Relaxed structures: Cmcm SrSn(010) on Im-3m W(110)

3 cells of SrSn(010) on 10 of W(110), with [101] along [3-31]; the film is strained by +1.7% and +1.3% in the plane and −0.5% along its normal. The learned potential PET-MAD placed the film on the substrate, for up to three pairs of terminations. DFT then relaxed up to 6 Å on each side of the interface, with the rest of the substrate held and the rest of the film rigid, and the same atoms of each slab alone.

The interface (12 Sn, 12 Sr and 60 W atoms), relaxed in r2SCAN+rVV10:
84
Lattice="-4.5594 5.1584 0 -9.1188 -5.1584 0 0 0 35.84" pbc="T T F"
W -8.206 -3.866 6.675
W -11.854 -1.287 6.675
W -9.118 -1.287 6.675
W -6.382 -1.287 6.675
W -3.647 -1.287 6.675
W -10.03 1.292 6.675
W -7.294 1.292 6.675
W -4.559 1.292 6.675
W -1.823 1.292 6.675
W -5.47 3.871 6.675
W -9.118 -5.157 8.826
W -10.03 -2.578 8.826
W -7.294 -2.578 8.826
W -4.558 -2.578 8.826
W -10.941 0.001 8.826
W -8.206 0.001 8.826
W -5.47 0.001 8.826
W -2.734 0.001 8.826
W -6.382 2.58 8.826
W -3.646 2.58 8.826
W -8.207 -3.869 11.054
W -11.854 -1.29 11.054
W -9.119 -1.29 11.054
W -6.383 -1.29 11.054
W -3.647 -1.29 11.054
W -10.031 1.29 11.054
W -7.295 1.29 11.054
W -4.559 1.29 11.054
W -1.824 1.29 11.054
W -5.471 3.869 11.054
W -10.031 -2.578 13.282
W -7.294 -2.577 13.284
W -4.558 -2.578 13.289
W -10.945 -0.001 13.282
W -8.207 0.003 13.287
W -5.475 -0.001 13.288
W -2.74 -0.001 13.289
W -0.003 -0.002 13.285
W -6.383 2.581 13.288
W -3.651 2.577 13.287
W -8.21 -3.868 15.511
W -11.857 -1.294 15.51
W -9.121 -1.284 15.511
W -6.383 -1.286 15.521
W -3.65 -1.289 15.529
W -10.033 1.29 15.518
W -7.296 1.289 15.541
W -4.565 1.292 15.541
W -1.828 1.291 15.517
W -5.478 3.865 15.52
W -9.115 -5.145 17.67
W -10.014 -2.562 17.712
W -7.307 -2.59 17.678
W -10.966 -0.019 17.715
W -8.202 0.033 17.688
W -2.739 0.004 17.713
W -3.661 2.548 17.689
W -9.127 2.573 17.711
W -5.491 -0.008 17.782
W -6.372 2.591 17.785
Sn -10.294 1.287 20.092
Sn -1.643 1.305 20.078
Sn -5.976 1.292 20.38
Sr -8.252 -1.458 20.514
Sr -3.691 -1.278 20.536
Sr -3.698 4.045 20.514
Sn -8.195 1.256 22.636
Sn -3.764 1.342 22.651
Sn -8.246 -3.863 22.837
Sr -10.536 -1.288 23.481
Sr -5.979 -1.331 23.472
Sr -5.973 3.937 23.475
Sr -8.258 -3.86 26.172
Sr -8.258 1.299 26.172
Sr -3.699 1.299 26.172
Sn -10.537 -1.28 26.869
Sn -5.977 -1.28 26.869
Sn -5.977 3.878 26.869
Sn -8.258 -1.28 28.82
Sn -3.699 -1.28 28.82
Sn -3.699 3.879 28.82
Sr -10.536 1.303 29.304
Sr -5.976 1.303 29.304
Sr -1.417 1.303 29.304

The strained slab of Cmcm SrSn(010) alone (12 Sn and 12 Sr atoms), relaxed in r2SCAN+rVV10:
24
Lattice="-4.5594 5.1584 0 -9.1188 -5.1584 0 0 0 22.4" pbc="T T F"
Sr -8.275 -1.27 6.683
Sr -3.716 -1.27 6.683
Sr -3.716 3.888 6.683
Sn -10.555 1.309 7.196
Sn -5.996 1.309 7.196
Sn -1.436 1.309 7.196
Sn -8.275 -3.851 9.127
Sn -8.275 1.307 9.127
Sn -3.716 1.307 9.127
Sr -10.555 -1.272 9.823
Sr -5.996 -1.272 9.823
Sr -5.996 3.887 9.823
Sr -8.276 -3.852 12.56
Sr -8.276 1.306 12.56
Sr -3.717 1.306 12.56
Sn -10.554 -1.273 13.257
Sn -5.995 -1.272 13.257
Sn -5.995 3.886 13.257
Sn -8.276 -1.272 15.208
Sn -3.716 -1.272 15.208
Sn -3.716 3.887 15.208
Sr -10.554 1.311 15.691
Sr -5.994 1.311 15.691
Sr -1.435 1.311 15.691
